Relaxed structures from a DFT study of In on Rh's site at the 1/2⟨110⟩ 60° dislocation in Rh (Fm-3m)

They can include metastable forms and reference structures, such as a clean host or a free molecule. Learned potentials proposed many of the starting structures, and made any amorphous part.

The defect in the dipole's cell (InRh629), relaxed in PBEsol with the first 429 atoms held:
630
Lattice="40.6923 0 -0.6684 1.2043 26.2167 0.6924 0 0 8.0214" pbc="T T T"
Rh 19.523 1.009 -0.283
Rh 21.156 3.115 -0.21
Rh 19.806 7.525 -0.113
Rh 23.121 18.385 0.141
Rh 27.5 18.365 0.097
Rh 2.021 7.829 0.24
Rh 25.531 20.588 0.215
Rh 30.449 20.615 0.274
Rh 27.092 22.721 0.34
Rh 22.22 22.829 0.285
Rh 23.88 24.935 0.37
Rh 31.973 22.773 0.484
Rh 35.343 20.712 0.672
Rh 36.815 22.917 0.705
Rh 2.701 1.299 0.774
Rh 40.088 20.876 0.786
Rh 41.566 23.092 0.764
Rh 7.524 1.367 0.937
Rh 4.237 3.482 0.891
Rh 40.325 14.306 0.942
Rh 38.699 18.637 0.91
Rh 17.13 1.117 1.041
Rh 12.33 1.321 1.006
Rh 9.119 3.534 1.036
Rh 37.264 16.377 1.008
Rh 21.91 0.917 1.071
Rh 18.78 3.206 1.115
Rh 13.991 3.427 1.091
Rh 5.761 5.64 1.101
Rh 34.191 18.426 1.138
Rh 20.435 5.313 1.179
Rh 15.682 5.508 1.171
Rh 10.679 5.668 1.161
Rh 17.535 7.624 1.223
Rh 13.092 7.872 1.235
Rh 8.712 7.89 1.279
Rh 19.139 9.757 1.275
Rh 14.644 9.988 1.295
Rh 10.167 10.113 1.344
Rh 20.701 11.896 1.32
Rh 16.198 12.118 1.341
Rh 4.257 7.856 1.431
Rh 5.706 10.07 1.444
Rh 7.198 12.293 1.428
Rh 11.697 12.292 1.371
Rh 22.263 14.033 1.359
Rh 17.765 14.255 1.383
Rh 13.247 14.443 1.402
Rh 8.709 14.504 1.432
Rh 23.808 16.174 1.398
Rh 19.325 16.389 1.43
Rh 14.805 16.59 1.442
Rh 29.72 18.397 1.384
Rh 2.382 25.305 1.436
Rh 2.685 12.212 1.54
Rh 4.172 14.444 1.496
Rh 1.112 16.556 1.548
Rh 5.676 16.668 1.478
Rh 10.244 16.691 1.451
Rh 25.307 18.332 1.461
Rh 20.916 18.511 1.486
Rh 16.405 18.732 1.489
Rh 2.59 18.792 1.498
Rh 7.199 18.879 1.478
Rh 11.812 18.861 1.483
Rh 22.987 20.644 1.546
Rh 18.137 20.854 1.539
Rh 4.077 21.012 1.474
Rh 13.427 21.012 1.526
Rh 8.749 21.069 1.501
Rh 5.6 23.218 1.488
Rh 7.151 25.407 1.544
Rh 1.209 9.975 1.613
Rh 28.017 20.592 1.568
Rh 24.642 22.739 1.644
Rh 19.818 22.943 1.608
Rh 15.054 23.141 1.586
Rh 10.326 23.24 1.551
Rh 11.919 25.398 1.622
Rh 32.883 20.661 1.745
Rh 29.538 22.744 1.726
Rh 26.279 24.889 1.735
Rh 21.478 25.03 1.687
Rh 16.687 25.248 1.658
Rh 34.413 22.821 1.972
Rh 0.304 1.219 2.051
Rh 1.797 3.434 2.077
Rh 37.731 20.793 2.1
Rh 39.194 23.009 2.075
Rh 40.692 25.222 2.07
Rh 5.11 1.342 2.204
Rh 40.986 18.722 2.196
Rh 9.931 1.367 2.315
Rh 6.673 3.512 2.323
Rh 3.327 5.594 2.303
Rh 41.111 12.137 2.288
Rh 39.531 16.474 2.272
Rh 36.434 18.532 2.334
Rh 19.523 1.009 2.391
Rh 14.732 1.227 2.363
Rh 16.392 3.313 2.441
Rh 11.568 3.517 2.406
Rh 21.156 3.115 2.464
Rh 18.073 5.403 2.511
Rh 13.223 5.612 2.504
Rh 8.193 5.663 2.482
Rh 19.806 7.525 2.561
Rh 15.296 7.746 2.563
Rh 10.905 7.923 2.589
Rh 16.886 9.868 2.619
Rh 31.955 18.4 2.62
Rh 6.492 7.859 2.666
Rh 7.936 10.096 2.723
Rh 12.404 10.082 2.652
Rh 18.446 12.002 2.666
Rh 13.949 12.223 2.691
Rh 9.446 12.31 2.731
Rh 20.013 14.139 2.709
Rh 15.511 14.36 2.73
Rh 4.946 12.263 2.812
Rh 6.442 14.485 2.795
Rh 10.978 14.492 2.751
Rh 21.568 16.268 2.755
Rh 17.072 16.499 2.775
Rh 3.393 16.621 2.843
Rh 7.96 16.694 2.798
Rh 12.528 16.655 2.783
Rh 23.121 18.385 2.815
Rh 27.5 18.365 2.771
Rh 18.676 18.633 2.826
Rh 4.893 18.845 2.82
Rh 14.114 18.809 2.823
Rh 9.506 18.885 2.816
Rh 1.739 20.95 2.801
Rh 6.413 21.054 2.822
Rh 3.238 23.165 2.794
Rh 4.764 25.371 2.82
Rh 2.021 7.829 2.913
Rh 3.464 10.04 2.855
Rh 1.901 14.385 2.884
Rh 25.531 20.588 2.889
Rh 30.449 20.615 2.948
Rh 20.527 20.749 2.879
Rh 15.775 20.943 2.871
Rh 11.086 21.055 2.852
Rh 17.43 23.051 2.935
Rh 7.963 23.243 2.859
Rh 12.687 23.206 2.908
Rh 9.538 25.418 2.928
Rh 27.092 22.721 3.014
Rh 22.22 22.829 2.959
Rh 23.88 24.935 3.044
Rh 19.08 25.14 3.009
Rh 14.3 25.339 2.979
Rh 31.973 22.773 3.157
Rh 35.343 20.712 3.346
Rh 2.701 1.299 3.447
Rh 36.815 22.917 3.379
Rh 41.566 23.092 3.438
Rh 40.088 20.876 3.459
Rh 7.524 1.367 3.611
Rh 4.237 3.482 3.565
Rh 40.325 14.306 3.616
Rh 38.699 18.637 3.584
Rh 21.91 0.917 3.744
Rh 17.13 1.117 3.714
Rh 12.33 1.321 3.679
Rh 9.119 3.534 3.71
Rh 37.264 16.377 3.682
Rh 18.78 3.206 3.788
Rh 13.991 3.427 3.765
Rh 15.682 5.508 3.845
Rh 5.761 5.64 3.775
Rh 10.679 5.668 3.835
Rh 34.191 18.426 3.811
Rh 20.435 5.313 3.852
Rh 17.535 7.624 3.897
Rh 13.092 7.872 3.909
Rh 19.139 9.757 3.949
Rh 8.712 7.89 3.953
Rh 14.644 9.988 3.969
Rh 10.167 10.113 4.018
Rh 20.7 11.896 3.994
Rh 16.198 12.118 4.015
Rh 11.697 12.292 4.044
Rh 22.263 14.033 4.033
Rh 4.257 7.856 4.105
Rh 5.706 10.07 4.117
Rh 7.198 12.293 4.102
Rh 17.765 14.255 4.057
Rh 13.247 14.443 4.076
Rh 8.709 14.504 4.106
Rh 23.808 16.174 4.072
Rh 19.325 16.389 4.104
Rh 14.805 16.59 4.116
Rh 10.244 16.691 4.125
Rh 25.307 18.332 4.135
Rh 29.72 18.397 4.058
Rh 4.077 21.012 4.148
Rh 2.382 25.305 4.11
Rh 2.685 12.212 4.213
Rh 4.172 14.444 4.17
Rh 1.112 16.556 4.222
Rh 5.676 16.668 4.152
Rh 20.916 18.511 4.16
Rh 16.405 18.732 4.162
Rh 2.59 18.792 4.172
Rh 7.199 18.879 4.152
Rh 11.812 18.861 4.156
Rh 22.987 20.644 4.22
Rh 28.017 20.592 4.242
Rh 18.137 20.854 4.213
Rh 13.427 21.012 4.2
Rh 8.749 21.069 4.175
Rh 5.6 23.218 4.161
Rh 10.326 23.24 4.225
Rh 7.151 25.407 4.217
Rh 1.209 9.975 4.286
Rh 24.642 22.739 4.318
Rh 19.818 22.943 4.282
Rh 15.054 23.141 4.26
Rh 16.687 25.248 4.332
Rh 11.919 25.398 4.295
Rh 32.883 20.661 4.419
Rh 29.538 22.744 4.4
Rh 26.279 24.889 4.408
Rh 21.478 25.03 4.36
Rh 34.413 22.821 4.646
Rh 0.304 1.219 4.725
Rh 39.194 23.009 4.749
Rh 40.692 25.222 4.744
Rh 1.797 3.434 4.751
Rh 37.731 20.793 4.774
Rh 5.11 1.342 4.877
Rh 39.531 16.474 4.946
Rh 40.986 18.722 4.87
Rh 14.732 1.227 5.036
Rh 9.931 1.367 4.989
Rh 6.672 3.512 4.996
Rh 3.327 5.594 4.977
Rh 41.111 12.137 4.962
Rh 36.434 18.532 5.008
Rh 19.523 1.009 5.065
Rh 21.156 3.115 5.138
Rh 16.392 3.313 5.115
Rh 11.568 3.517 5.079
Rh 18.073 5.403 5.184
Rh 13.223 5.612 5.177
Rh 8.193 5.663 5.156
Rh 19.806 7.525 5.234
Rh 15.296 7.746 5.237
Rh 6.492 7.859 5.34
Rh 10.905 7.923 5.263
Rh 16.886 9.868 5.293
Rh 12.404 10.082 5.325
Rh 18.446 12.002 5.34
Rh 31.955 18.4 5.294
Rh 7.936 10.096 5.397
Rh 13.949 12.223 5.365
Rh 9.446 12.31 5.404
Rh 20.013 14.139 5.382
Rh 15.511 14.36 5.403
Rh 10.978 14.492 5.425
Rh 21.568 16.268 5.429
Rh 17.072 16.499 5.448
Rh 27.5 18.365 5.445
Rh 3.464 10.04 5.529
Rh 4.946 12.263 5.486
Rh 6.442 14.485 5.469
Rh 3.393 16.621 5.517
Rh 7.96 16.694 5.472
Rh 12.528 16.655 5.456
Rh 23.121 18.385 5.488
Rh 18.676 18.633 5.5
Rh 4.893 18.845 5.494
Rh 14.114 18.809 5.497
Rh 9.506 18.885 5.49
Rh 1.739 20.95 5.475
Rh 15.775 20.943 5.544
Rh 6.413 21.054 5.496
Rh 11.086 21.055 5.526
Rh 3.238 23.165 5.468
Rh 7.963 23.243 5.533
Rh 4.764 25.371 5.494
Rh 2.021 7.829 5.587
Rh 1.901 14.385 5.557
Rh 25.531 20.588 5.563
Rh 30.449 20.615 5.622
Rh 20.527 20.749 5.552
Rh 22.22 22.829 5.633
Rh 17.43 23.051 5.608
Rh 12.687 23.206 5.582
Rh 9.538 25.418 5.602
Rh 27.091 22.721 5.688
Rh 23.88 24.935 5.718
Rh 19.08 25.14 5.682
Rh 14.3 25.339 5.653
Rh 31.973 22.773 5.831
Rh 35.343 20.712 6.02
Rh 2.701 1.299 6.121
Rh 40.088 20.876 6.133
Rh 36.815 22.917 6.052
Rh 41.566 23.092 6.112
Rh 4.237 3.482 6.239
Rh 7.524 1.367 6.284
Rh 40.325 14.306 6.29
Rh 38.699 18.637 6.258
Rh 21.91 0.917 6.418
Rh 17.13 1.117 6.388
Rh 12.33 1.321 6.353
Rh 13.991 3.427 6.438
Rh 9.119 3.534 6.383
Rh 5.761 5.64 6.449
Rh 37.264 16.377 6.356
Rh 18.78 3.206 6.462
Rh 20.435 5.313 6.526
Rh 15.682 5.508 6.518
Rh 10.679 5.668 6.509
Rh 34.191 18.426 6.485
Rh 17.535 7.624 6.571
Rh 8.712 7.89 6.627
Rh 13.092 7.872 6.583
Rh 19.139 9.757 6.622
Rh 14.644 9.988 6.643
Rh 10.167 10.113 6.691
Rh 20.701 11.896 6.667
Rh 16.198 12.118 6.689
Rh 11.697 12.292 6.718
Rh 22.263 14.033 6.706
Rh 17.765 14.255 6.731
Rh 23.808 16.174 6.746
Rh 29.72 18.397 6.731
Rh 4.257 7.856 6.778
Rh 5.706 10.071 6.791
Rh 7.198 12.293 6.775
Rh 4.172 14.444 6.843
Rh 13.247 14.443 6.75
Rh 8.709 14.504 6.78
Rh 19.325 16.389 6.778
Rh 14.805 16.59 6.79
Rh 5.676 16.668 6.826
Rh 10.244 16.691 6.799
Rh 25.307 18.332 6.808
Rh 20.916 18.511 6.834
Rh 16.405 18.732 6.836
Rh 2.59 18.792 6.846
Rh 7.199 18.879 6.826
Rh 11.812 18.861 6.83
Rh 4.077 21.012 6.821
Rh 8.749 21.069 6.848
Rh 5.6 23.218 6.835
Rh 2.382 25.305 6.784
Rh 2.685 12.212 6.887
Rh 1.112 16.556 6.895
Rh 22.987 20.644 6.893
Rh 28.017 20.592 6.915
Rh 18.137 20.854 6.886
Rh 13.427 21.012 6.874
Rh 15.054 23.141 6.934
Rh 10.326 23.24 6.898
Rh 7.151 25.407 6.891
Rh 1.209 9.975 6.96
Rh 24.642 22.739 6.991
Rh 19.818 22.943 6.956
Rh 21.478 25.03 7.035
Rh 16.687 25.248 7.006
Rh 11.919 25.398 6.969
Rh 32.883 20.661 7.092
Rh 29.538 22.743 7.074
Rh 26.279 24.889 7.082
Rh 34.413 22.821 7.319
Rh 0.304 1.219 7.398
Rh 1.797 3.434 7.424
Rh 37.731 20.793 7.447
Rh 39.194 23.009 7.422
Rh 40.692 25.222 7.417
Rh 40.986 18.722 7.544
Rh 5.11 1.342 7.551
Rh 41.111 12.137 7.635
Rh 39.531 16.474 7.62
Rh 14.732 1.227 7.71
Rh 9.931 1.367 7.662
Rh 6.672 3.512 7.67
Rh 3.327 5.594 7.651
Rh 36.434 18.532 7.681
Rh 16.392 3.313 7.788
Rh 11.568 3.517 7.753
Rh 8.193 5.663 7.829
Rh 18.073 5.403 7.858
Rh 13.223 5.612 7.851
Rh 15.296 7.746 7.911
Rh 10.905 7.924 7.936
Rh 6.492 7.859 8.014
Rh 16.886 9.868 7.967
Rh 12.404 10.082 7.999
Rh 18.446 12.002 8.014
Rh 13.949 12.223 8.038
Rh 31.955 18.4 7.967
Rh 7.936 10.096 8.07
Rh 9.446 12.31 8.078
Rh 20.013 14.139 8.057
Rh 15.511 14.36 8.078
Rh 6.442 14.485 8.143
Rh 10.978 14.492 8.1
Rh 21.568 16.268 8.102
Rh 17.072 16.499 8.123
Rh 7.96 16.694 8.146
Rh 12.528 16.655 8.131
Rh 1.739 20.95 8.149
Rh 3.238 23.165 8.142
Rh 3.464 10.04 8.202
Rh 4.946 12.263 8.16
Rh 1.901 14.385 8.232
Rh 3.393 16.621 8.191
Rh 18.676 18.633 8.174
Rh 4.893 18.845 8.168
Rh 14.114 18.809 8.171
Rh 9.506 18.885 8.164
Rh 20.527 20.749 8.227
Rh 15.775 20.943 8.219
Rh 6.413 21.054 8.171
Rh 11.086 21.055 8.2
Rh 7.963 23.243 8.207
Rh 4.764 25.371 8.168
Rh 17.43 23.051 8.283
Rh 12.687 23.206 8.256
Rh 14.3 25.339 8.327
Rh 9.538 25.418 8.276
Rh 19.08 25.14 8.357
Rh 39.642 9.878 -0.3
Rh 29.057 0.842 -0.17
Rh 24.288 0.856 -0.247
Rh 25.878 3.012 -0.178
Rh 22.78 5.244 -0.15
Rh 38.213 7.617 -0.202
Rh 35.107 9.703 -0.174
Rh 36.584 11.952 -0.236
Rh 33.527 14.05 -0.165
Rh 33.833 0.94 -0.059
Rh 30.609 3.026 -0.113
Rh 35.34 3.16 -0.056
Rh 27.451 5.182 -0.126
Rh 32.151 5.195 -0.119
Rh 36.82 5.378 -0.077
Rh 24.389 7.396 -0.106
Rh 28.963 7.374 -0.123
Rh 33.667 7.466 -0.144
Rh 25.964 9.566 -0.075
Rh 30.523 9.635 -0.121
Rh 21.404 9.667 -0.066
Rh 27.5 11.753 -0.055
Rh 32.039 11.823 -0.121
Rh 38.602 1.123 0.007
Rh 40.091 3.337 0.003
Rh 22.963 11.814 -0.026
Rh 24.513 13.965 0.006
Rh 29.011 13.972 -0.05
Rh 26.044 16.143 0.033
Rh 28.683 24.886 0.438
Rh 33.51 24.952 0.602
Rh 0.87 5.543 0.703
Rh 38.303 25.129 0.701
Rh 40.473 7.722 1.048
Rh 38.847 12.044 1.031
Rh 26.672 0.837 1.121
Rh 23.52 3.049 1.141
Rh 37.378 9.782 1.109
Rh 35.793 14.117 1.095
Rh 31.447 0.879 1.229
Rh 28.228 2.993 1.188
Rh 25.119 5.2 1.197
Rh 29.761 5.152 1.227
Rh 34.469 5.306 1.248
Rh 22.094 7.448 1.227
Rh 26.693 7.369 1.234
In 31.313 7.403 1.232
Rh 35.929 7.535 1.186
Rh 32.845 9.681 1.204
Rh 34.321 11.89 1.164
Rh 31.266 13.997 1.238
Rh 32.747 16.217 1.196
Rh 36.214 1.031 1.312
Rh 32.976 3.078 1.256
Rh 37.712 3.245 1.306
Rh 39.176 5.461 1.282
Rh 23.681 9.602 1.267
Rh 28.254 9.558 1.252
Rh 25.231 11.765 1.299
Rh 29.767 11.783 1.255
Rh 26.763 13.947 1.32
Rh 28.274 16.162 1.327
Rh 31.099 24.911 1.845
Rh 35.907 25.032 1.999
Rh 24.288 0.856 2.427
Rh 39.642 9.879 2.373
Rh 36.584 11.951 2.441
Rh 38.06 14.213 2.351
Rh 35.004 16.281 2.437
Rh 29.058 0.842 2.506
Rh 25.877 3.012 2.5
Rh 22.781 5.243 2.523
Rh 27.451 5.182 2.55
Rh 38.213 7.618 2.471
Rh 35.108 9.703 2.502
Rh 33.527 14.049 2.512
Rh 33.833 0.941 2.613
Rh 30.61 3.027 2.563
Rh 35.34 3.16 2.617
Rh 32.152 5.195 2.6
Rh 36.82 5.377 2.595
Rh 24.389 7.395 2.567
Rh 28.961 7.374 2.596
Rh 33.667 7.465 2.571
Rh 25.964 9.566 2.598
Rh 30.52 9.634 2.594
Rh 21.405 9.667 2.607
Rh 22.963 11.814 2.647
Rh 27.5 11.753 2.618
Rh 32.039 11.822 2.556
Rh 29.011 13.971 2.623
Rh 30.506 16.188 2.607
Rh 38.602 1.123 2.68
Rh 40.091 3.337 2.677
Rh 24.513 13.966 2.68
Rh 26.044 16.143 2.706
Rh 28.684 24.886 3.112
Rh 33.509 24.953 3.276
Rh 0.87 5.543 3.377
Rh 38.303 25.129 3.375
Rh 40.473 7.723 3.723
Rh 38.847 12.045 3.705
Rh 26.671 0.836 3.795
Rh 23.52 3.049 3.815
Rh 37.38 9.784 3.782
Rh 34.312 11.873 3.839
Rh 35.794 14.119 3.769
Rh 31.445 0.877 3.903
Rh 28.245 3.01 3.863
Rh 32.984 3.07 3.937
Rh 25.116 5.198 3.871
Rh 29.8 5.204 3.897
Rh 34.479 5.301 3.926
Rh 22.094 7.448 3.901
Rh 26.682 7.371 3.915
Rh 31.316 7.41 3.935
Rh 35.94 7.532 3.865
Rh 23.679 9.602 3.94
Rh 28.245 9.565 3.931
Rh 32.817 9.631 3.875
Rh 29.762 11.792 3.937
Rh 31.267 14 3.912
Rh 32.747 16.217 3.87
Rh 36.215 1.029 3.985
Rh 37.712 3.244 3.979
Rh 39.178 5.461 3.955
Rh 25.231 11.765 3.971
Rh 26.763 13.949 3.993
Rh 28.274 16.162 4.002
Rh 31.099 24.91 4.519
Rh 35.908 25.032 4.674
Rh 39.644 9.878 5.047
Rh 38.059 14.212 5.025
Rh 24.289 0.858 5.101
Rh 38.205 7.618 5.147
Rh 36.58 11.95 5.113
Rh 35.003 16.28 5.112
Rh 29.058 0.847 5.179
Rh 25.883 3.015 5.172
Rh 30.611 3.034 5.235
Rh 22.779 5.244 5.197
Rh 27.458 5.186 5.222
Rh 24.397 7.396 5.241
Rh 29.004 7.379 5.247
Rh 33.628 7.461 5.225
Rh 30.53 9.594 5.246
Rh 35.101 9.7 5.175
Rh 32.039 11.814 5.227
Rh 33.527 14.044 5.184
Rh 33.828 0.949 5.287
Rh 35.347 3.157 5.291
Rh 32.14 5.237 5.251
Rh 36.825 5.373 5.27
Rh 25.959 9.571 5.273
Rh 21.405 9.667 5.281
Rh 22.963 11.814 5.321
Rh 27.494 11.756 5.293
Rh 29.013 13.962 5.296
Rh 30.505 16.189 5.281
Rh 38.602 1.123 5.354
Rh 40.09 3.337 5.351
Rh 24.513 13.965 5.354
Rh 26.044 16.143 5.381
Rh 28.685 24.887 5.786
Rh 33.511 24.951 5.95
Rh 38.303 25.13 6.049
Rh 0.869 5.543 6.05
Rh 40.473 7.722 6.395
Rh 38.847 12.044 6.378
Rh 35.794 14.119 6.441
Rh 26.671 0.836 6.467
Rh 23.52 3.049 6.489
Rh 28.245 3.01 6.537
Rh 25.116 5.198 6.545
Rh 31.318 7.41 6.549
Rh 35.938 7.533 6.526
Rh 37.379 9.784 6.456
Rh 34.312 11.873 6.514
Rh 32.748 16.217 6.543
Rh 31.445 0.876 6.576
Rh 32.983 3.069 6.597
Rh 29.801 5.204 6.58
Rh 34.478 5.3 6.592
Rh 39.178 5.46 6.63
Rh 22.094 7.448 6.573
Rh 26.682 7.371 6.576
Rh 23.679 9.602 6.616
Rh 28.246 9.565 6.596
Rh 32.816 9.632 6.558
Rh 25.231 11.765 6.647
Rh 29.763 11.793 6.597
Rh 31.267 14.001 6.585
Rh 36.215 1.029 6.66
Rh 37.712 3.245 6.655
Rh 26.763 13.949 6.668
Rh 28.275 16.162 6.674
Rh 31.099 24.91 7.193
Rh 35.908 25.032 7.346
Rh 38.06 14.213 7.699
Rh 35.004 16.281 7.785
Rh 30.506 16.188 7.955

The defect in the perfect supercell (InRh242), relaxed in PBEsol with the first 39 atoms held:
243
Lattice="20.8401 0 1.3369 11.5778 19.6482 1.3369 0 0 8.0214" pbc="T T T"
Rh 6.947 6.549 1.337
Rh 8.49 8.733 1.337
Rh 7.719 4.366 2.674
Rh 9.262 6.549 2.674
Rh 6.175 8.733 2.674
Rh 10.806 8.733 2.674
Rh 16.981 10.916 2.674
Rh 21.612 10.916 2.674
Rh 18.525 13.099 2.674
Rh 20.068 15.282 2.674
Rh 6.947 6.549 4.011
Rh 8.49 8.733 4.011
Rh 19.296 10.916 4.011
Rh 23.928 10.916 4.011
Rh 20.84 13.099 4.011
Rh 7.719 4.366 5.348
Rh 9.262 6.549 5.348
Rh 6.175 8.733 5.348
Rh 10.806 8.733 5.348
Rh 16.981 10.916 5.348
Rh 21.612 10.916 5.348
Rh 18.525 13.099 5.348
Rh 20.068 15.282 5.348
Rh 6.947 6.549 6.685
Rh 8.49 8.733 6.685
Rh 19.296 10.916 6.685
Rh 23.928 10.916 6.685
Rh 20.84 13.099 6.685
Rh 7.719 4.366 8.021
Rh 9.262 6.549 8.021
Rh 6.175 8.733 8.021
Rh 10.806 8.733 8.021
Rh 16.981 10.916 8.021
Rh 21.612 10.916 8.021
Rh 18.525 13.099 8.021
Rh 20.068 15.282 8.021
Rh 19.296 10.916 9.358
Rh 23.928 10.916 9.358
Rh 20.84 13.099 9.358
Rh 0.052 0.001 0.022
Rh 2.338 0 1.343
Rh 6.947 0 1.337
Rh 11.569 0 1.337
Rh 3.866 2.188 1.337
Rh 8.491 2.183 1.337
Rh 13.119 2.184 1.336
Rh 5.405 4.368 1.337
Rh 10.033 4.367 1.337
Rh 14.663 4.369 1.337
Rh 11.577 6.55 1.337
Rh 16.206 6.558 1.336
Rh 13.122 8.732 1.336
Rh 10.034 10.913 1.337
Rh 14.665 10.917 1.336
Rh 11.581 13.09 1.336
Rh 13.124 15.279 1.336
Rh 16.158 0 1.358
Rh 17.736 2.23 1.359
Rh 4.63 0 2.674
Rh 9.26 0 2.675
Rh 13.872 0.001 2.68
Rh 18.525 0.001 2.704
Rh 1.547 2.184 2.674
Rh 6.179 2.183 2.674
Rh 10.802 2.184 2.673
Rh 15.43 2.187 2.679
Rh 20.067 2.18 2.669
Rh 3.089 4.367 2.674
Rh 12.347 4.368 2.673
Rh 16.973 4.387 2.68
Rh 21.614 4.369 2.674
Rh 4.632 6.551 2.674
Rh 13.89 6.553 2.674
Rh 18.525 6.557 2.673
Rh 23.157 6.551 2.675
Rh 15.436 8.735 2.675
Rh 20.069 8.735 2.674
Rh 24.699 8.733 2.674
Rh 7.718 10.913 2.674
Rh 12.351 10.914 2.675
Rh 26.242 10.914 2.674
Rh 9.261 13.091 2.674
Rh 13.896 13.095 2.673
Rh 23.154 13.097 2.674
Rh 27.786 13.092 2.676
Rh 10.813 15.262 2.679
Rh 15.44 15.281 2.672
Rh 24.693 15.279 2.675
Rh 29.329 15.272 2.675
Rh 30.889 17.419 2.695
Rh 12.356 17.461 2.678
Rh 16.984 17.464 2.674
Rh 21.61 17.464 2.674
Rh 26.233 17.461 2.675
Rh 2.337 0 4.004
Rh 6.95 0.001 4.01
Rh 11.579 0 4.01
Rh 16.201 0.003 4.01
Rh 3.866 2.187 4.01
Rh 8.491 2.184 4.011
Rh 13.114 2.189 4.011
Rh 17.748 2.189 4.011
Rh 5.406 4.368 4.011
Rh 10.034 4.368 4.011
Rh 14.657 4.372 4.011
Rh 19.297 4.369 4.011
Rh 16.208 6.549 4.011
Rh 11.577 6.551 4.011
Rh 20.841 6.551 4.011
Rh 13.121 8.734 4.011
Rh 17.751 8.736 4.011
Rh 22.384 8.734 4.011
Rh 10.036 10.912 4.011
Rh 14.666 10.915 4.011
Rh 11.578 13.1 4.011
Rh 16.21 13.098 4.011
Rh 25.47 13.097 4.012
Rh 13.13 15.277 4.011
Rh 17.753 15.281 4.011
Rh 22.381 15.281 4.011
Rh 27.013 15.28 4.01
Rh 14.673 17.459 4.011
Rh 19.296 17.465 4.011
Rh 23.92 17.461 4.011
Rh 28.561 17.468 4.006
Rh 11.586 19.646 4.011
Rh 0.051 0 5.326
Rh 4.64 0.001 5.348
Rh 9.262 0 5.347
Rh 13.871 0 5.341
Rh 18.525 -0.001 5.318
Rh 1.554 2.188 5.346
Rh 6.177 2.184 5.347
Rh 10.803 2.184 5.348
Rh 15.43 2.188 5.343
Rh 3.093 4.37 5.346
Rh 12.348 4.368 5.349
Rh 16.974 4.387 5.342
Rh 21.614 4.369 5.348
Rh 4.633 6.552 5.348
Rh 13.891 6.553 5.348
Rh 18.526 6.557 5.348
Rh 23.157 6.552 5.347
Rh 15.436 8.735 5.346
Rh 20.069 8.736 5.347
Rh 24.7 8.733 5.348
Rh 7.718 10.914 5.348
Rh 12.351 10.914 5.347
Rh 26.243 10.915 5.348
Rh 9.262 13.092 5.348
Rh 13.896 13.096 5.348
Rh 23.155 13.098 5.348
Rh 27.786 13.098 5.348
Rh 10.814 15.262 5.341
Rh 15.44 15.281 5.349
Rh 24.698 15.281 5.347
Rh 29.331 15.279 5.348
Rh 12.357 17.461 5.343
Rh 16.985 17.464 5.348
Rh 21.608 17.465 5.348
Rh 26.24 17.465 5.348
Rh 30.88 17.459 5.347
Rh 20.067 2.181 5.352
Rh 2.329 0.001 6.684
Rh 6.947 0 6.685
Rh 11.569 0 6.685
Rh 16.158 -0.001 6.663
Rh 3.864 2.185 6.684
Rh 8.49 2.183 6.684
Rh 13.119 2.184 6.685
Rh 17.738 2.23 6.663
Rh 5.405 4.368 6.685
Rh 10.033 4.367 6.685
Rh 14.663 4.369 6.685
Rh 19.298 4.377 6.683
Rh 11.577 6.55 6.685
Rh 16.206 6.558 6.685
Rh 20.841 6.556 6.683
Rh 13.122 8.731 6.685
Rh 17.753 8.736 6.684
Rh 22.385 8.735 6.685
Rh 10.034 10.913 6.685
Rh 14.665 10.917 6.685
Rh 11.581 13.091 6.686
Rh 16.21 13.099 6.684
Rh 25.47 13.098 6.684
Rh 13.124 15.279 6.684
Rh 17.754 15.281 6.684
Rh 22.382 15.281 6.684
Rh 27.013 15.28 6.685
Rh 14.668 17.464 6.685
Rh 19.296 17.466 6.685
Rh 23.921 17.461 6.685
Rh 28.56 17.468 6.689
Rh 4.64 0 8.021
Rh 9.262 0 8.021
Rh 13.881 -0.001 8.021
In 18.525 0 8.021
Rh 1.553 2.189 8.022
Rh 6.178 2.184 8.021
Rh 10.805 2.185 8.022
Rh 15.439 2.182 8.021
Rh 20.101 2.229 8.021
Rh 3.094 4.37 8.023
Rh 12.348 4.368 8.022
Rh 16.979 4.378 8.022
Rh 21.626 4.386 8.021
Rh 23.156 6.55 8.021
Rh 4.633 6.552 8.021
Rh 13.892 6.551 8.021
Rh 18.525 6.554 8.021
Rh 15.437 8.735 8.021
Rh 20.069 8.735 8.021
Rh 24.7 8.733 8.022
Rh 7.718 10.914 8.022
Rh 12.35 10.913 8.022
Rh 26.244 10.915 8.021
Rh 9.262 13.095 8.022
Rh 13.895 13.098 8.022
Rh 23.154 13.097 8.021
Rh 27.786 13.092 8.02
Rh 10.808 15.271 8.021
Rh 15.439 15.28 8.021
Rh 24.694 15.279 8.02
Rh 29.329 15.272 8.02
Rh 30.89 17.419 7.999
Rh 12.348 17.466 8.022
Rh 16.982 17.464 8.021
Rh 21.609 17.464 8.022
Rh 26.234 17.46 8.021
Rh 19.298 4.377 9.36
Rh 20.841 6.556 9.36
Rh 17.752 8.736 9.358
Rh 22.384 8.734 9.358
Rh 16.21 13.099 9.358
Rh 25.471 13.099 9.359
Rh 17.755 15.281 9.358
Rh 22.382 15.28 9.358
Rh 27.001 15.263 9.358
Rh 28.526 17.419 9.359
Rh 14.668 17.464 9.358
Rh 19.297 17.465 9.358
Rh 23.923 17.463 9.358
